Relaxed surfaces of ErHgPd (P-62m)

Miller indices refer to the conventional cell with roughly a = 7.5 Å, c = 3.7 Å. A slab's termination, or an adsorbate's site, needn't be the most stable one. Unless it was free, the lattice is the bulk crystal's, which may come from another functional.

A (11-21) slab (12 Er, 12 Hg and 12 Pd atoms), relaxed in r2SCAN with the first 18 atoms held:
36
Lattice="8.5061 0 0 -1.8774 8.2963 0 0 0 24.5627" pbc="T T F"
Pd 6.629 4.748 10.292
Pd 3.167 7.513 10.292
Er 5.096 2.194 10.576
Er 1.015 5.455 10.576
Hg 2.533 0.25 11.02
Hg -0.315 2.526 11.02
Er 6.06 7.585 11.051
Hg 4.117 5.153 11.489
Pd 2.376 2.973 11.618
Pd 6.629 1.199 12.944
Pd -0.294 6.73 12.944
Er 6.68 4.176 13.228
Er 2.599 7.437 13.228
Er 1.015 1.271 13.703
Hg 4.117 2.232 13.672
Hg 1.268 4.508 13.672
Hg 5.701 7.135 14.141
Pd 3.959 4.955 14.27
Pd 5.13 2.699 7.9
Pd 1.5 5.599 7.9
Er 3.434 0.129 8.12
Er -0.632 3.378 8.12
Hg 6.652 0.362 8.21
Hg -1.115 6.567 8.21
Er 4.382 5.485 8.519
Hg 2.483 3.107 8.663
Pd 0.753 0.943 8.927
Pd 3.201 0.452 15.623
Pd -0.265 3.222 15.623
Er 6.166 1.13 15.788
Er -0.259 6.263 15.788
Er 2.637 3.3 16.174
Hg 5.717 4.207 16.41
Hg 2.841 6.504 16.41
Hg 0.676 0.846 16.834
Pd 5.607 7.018 16.876

A (11-21) slab (24 Er, 24 Hg and 24 Pd atoms), relaxed in r2SCAN with the first 26 atoms held:
72
Lattice="8.5061 0 0 3.7549 16.5926 0 0 0 25.8888" pbc="T T F"
Pd 5.045 0.783 11.618
Pd 8.506 3.549 11.618
Pd 6.922 9.08 11.618
Pd 10.384 11.845 11.618
Er 2.893 2.842 11.902
Er 6.973 6.102 11.902
Er 4.77 11.138 11.902
Er 8.851 14.398 11.902
Hg 1.562 5.77 12.346
Hg 4.411 8.046 12.346
Hg 3.44 14.067 12.346
Hg 6.288 16.343 12.346
Er 7.938 0.711 12.377
Er 9.815 9.008 12.377
Hg 5.994 3.144 12.815
Hg 7.872 11.44 12.815
Pd 4.253 5.323 12.944
Pd 6.13 13.619 12.944
Pd 1.584 1.567 14.27
Pd 8.506 7.097 14.27
Pd 3.461 9.863 14.27
Pd 10.384 15.394 14.27
Er 4.477 0.859 14.554
Er 8.557 4.12 14.554
Er 6.354 9.156 14.554
Er 10.435 12.416 14.554
Pd 7.223 1.576 7.778
Pd 3.388 2.733 9.218
Pd 6.974 5.659 9.209
Pd 5.245 11.014 9.224
Pd 8.874 13.836 9.23
Er 1.216 4.912 9.441
Er 5.307 8.176 9.445
Er 3.118 13.21 9.443
Er 7.203 16.499 9.441
Hg 0.806 1.747 9.495
Hg 8.525 7.948 9.535
Hg 2.644 10.033 9.54
Hg 10.372 16.171 9.505
Er 6.248 2.837 9.779
Er 8.133 11.106 9.843
Hg 4.334 5.223 9.977
Hg 6.231 13.501 9.996
Pd 2.612 7.368 10.257
Pd 4.507 15.66 10.256
Hg 5.97 6.101 14.947
Hg 5.012 12.097 14.94
Hg 3.094 3.8 14.971
Er 2.882 7.035 14.975
Hg 7.882 14.397 14.959
Er 4.771 15.324 14.975
Hg 7.527 1.229 15.373
Pd 5.781 3.391 15.606
Pd 7.72 11.657 15.6
Hg 9.448 9.463 15.666
Pd 1.571 5.065 16.949
Pd 3.519 13.39 16.923
Pd 6.955 16.163 16.914
Er 7.942 7.047 17.047
Pd 5.067 7.84 16.955
Er 3.626 10.381 17.034
Er 1.582 2.053 17.109
Er 9.928 15.513 17.101
Er 6.392 13.32 17.443
Er 4.461 5.03 17.494
Hg 6.655 10.06 17.632
Hg 9.501 12.432 17.631
Hg 4.691 1.819 17.729
Hg 7.544 4.061 17.741
Hg 2.425 7.586 17.928
Pd 7.461 1.267 18.146
Hg 4.434 15.766 18.135

A (30-32) slab (24 Er, 24 Hg and 24 Pd atoms), relaxed in r2SCAN:
72
Lattice="7.6735 0 0 0 17.2595 0 0 0 25.6782" pbc="T T F"
Hg 4.853 3.673 7.552
Er 6.258 0.789 7.92
Pd 3.939 6.203 7.904
Hg 5.559 14.905 7.995
Er 6.721 6.245 8.053
Hg 4.757 8.903 8.066
Pd 7.577 3.512 8.16
Pd 7.546 9.239 8.201
Er 6.085 11.67 8.369
Hg 1.006 13.513 8.952
Hg 1.777 7.431 9.164
Er 2.302 10.582 9.187
Pd 0.069 16.102 9.213
Pd 3.977 1.67 9.319
Pd 3.791 13.173 9.341
Er 2.983 16.003 9.341
Hg 1.228 1.388 9.384
Er 2.394 4.271 9.517
Er 6.19 3.182 10.497
Pd 0.018 5.72 10.611
Hg 4.891 6.14 10.55
Pd 0.006 11.454 10.659
Er 6.883 8.633 10.785
Pd 3.779 8.668 10.758
Hg 5.596 17.182 10.765
Er 6.178 14.029 11.021
Hg 4.888 11.22 11.089
Er 2.337 12.96 11.881
Hg 1.032 15.847 11.863
Pd 0.035 1.18 12.025
Pd 3.834 4.022 12.039
Er 3.043 1.136 12.097
Pd 3.812 15.492 12.062
Hg 1.727 9.827 12.204
Hg 1.063 3.761 12.35
Er 2.314 6.62 12.386
Er 6.151 5.522 13.292
Hg 4.9 8.381 13.328
Hg 5.564 2.315 13.475
Pd 7.671 8.12 13.639
Er 6.879 11.006 13.581
Pd 7.649 13.91 13.616
Pd 3.872 10.962 13.653
Hg 4.868 13.554 13.815
Er 6.174 16.442 13.798
Hg 1.052 0.922 14.589
Er 2.341 15.373 14.657
Er 3.046 3.51 14.893
Pd 7.615 3.474 14.92
Hg 1.759 12.219 14.913
Pd 3.843 0.688 15.019
Hg 1.054 6.002 15.128
Pd 3.855 6.422 15.067
Er 2.354 8.96 15.181
Er 6.23 7.871 16.161
Hg 5.065 10.754 16.294
Er 6.82 13.398 16.337
Pd 7.628 16.229 16.338
Pd 0.141 10.472 16.359
Er 6.138 1.56 16.491
Hg 5.614 4.712 16.514
Pd 3.905 13.3 16.465
Hg 4.842 15.888 16.726
Er 2.248 0.472 17.309
Pd 3.709 2.903 17.477
Pd 3.74 8.63 17.518
Hg 0.921 3.24 17.612
Er 2.885 5.897 17.625
Hg 1.722 14.497 17.683
Pd 0.102 5.939 17.774
Er 2.422 11.353 17.759
Hg 1.016 8.469 18.126

A (10-11) slab (12 Er, 12 Hg and 12 Pd atoms), relaxed in r2SCAN with the first 14 atoms held:
36
Lattice="7.6735 0 0 3.8367 7.5916 0 0 0 27.7877" pbc="T T F"
Hg 1.053 0.179 11.734
Pd 7.673 7.427 11.924
Er 3.016 2.662 12.459
Pd 7.673 2.662 12.459
Pd 3.837 5.488 12.995
Hg 8.726 5.145 13.184
Er 6.166 0.376 13.722
Hg 5.568 3.549 14.066
Er 6.166 6.722 14.41
Hg 1.053 1.953 14.947
Pd 3.837 1.61 15.137
Er 3.016 4.436 15.672
Pd 7.673 4.436 15.672
Pd 3.837 7.263 16.208
Hg 5.451 0.019 7.74
Er 6.236 3.101 8.277
Hg 4.827 5.98 8.492
Pd 7.585 5.661 8.875
Pd 7.696 0.868 9.148
Er 2.953 0.836 9.355
Pd 3.936 3.647 9.816
Hg 8.832 3.356 9.876
Er 9.995 6.14 10.51
Hg 5.604 1.714 10.915
Er 6.188 4.928 11.245
Hg 8.697 6.908 16.362
Er 6.173 2.159 16.874
Hg 5.612 5.418 17.281
Er 2.35 0.92 17.644
Hg 8.877 3.731 18.226
Pd 3.972 3.45 18.356
Er 10.62 6.279 18.724
Pd 7.704 6.22 18.961
Pd 7.574 1.439 19.136
Hg 4.832 1.082 19.648
Er 6.314 3.952 19.827

A (20-21) slab (15 Er, 15 Hg and 15 Pd atoms), relaxed in r2SCAN with the first 15 atoms held:
45
Lattice="7.6735 0 0 3.8367 9.9019 0 0 0 26.8919" pbc="T T F"
Hg 5.568 0 11.862
Er 10.002 6.789 12.567
Pd 3.837 4.208 12.683
Hg 8.726 3.945 12.974
Er 3.016 1.36 13.094
Pd 7.673 1.36 13.094
Hg 4.889 8.678 13.214
Pd 7.673 8.415 13.504
Er 6.166 5.834 13.621
Hg 5.568 2.721 14.325
Er 10.002 9.51 15.03
Pd 3.837 6.929 15.146
Hg 8.726 6.665 15.437
Er 3.016 4.081 15.557
Pd 7.673 4.081 15.557
Er 2.266 1.298 7.857
Hg 4.778 8.405 7.911
Pd 7.56 8.791 8.014
Hg 4.857 3.169 8.128
Pd 3.946 5.719 8.183
Er 6.742 5.724 8.313
Pd 7.637 2.987 8.679
Er 6.157 0.34 8.804
Hg 9.438 7.103 9.218
Pd 3.862 1.44 10.148
Er 2.382 4.06 10.103
Hg 1.075 1.22 10.57
Pd 3.795 8.532 10.602
Er 6.859 8.538 10.641
Hg 4.897 5.998 10.804
Pd 7.693 5.659 10.962
Er 6.197 3.113 11.157
Hg 1.063 1.471 15.629
Pd 3.849 1.274 16.027
Er 6.211 8.569 16.067
Hg 5.595 5.491 16.885
Er 6.151 2.384 17.385
Pd 3.787 9.68 17.591
Er 2.951 6.928 17.878
Pd 7.762 6.842 18.035
Hg 8.702 9.443 18.05
Pd 3.739 3.865 18.192
Er 2.298 1.453 18.34
Hg 8.622 4.211 18.274
Hg 5.663 8.238 19.097
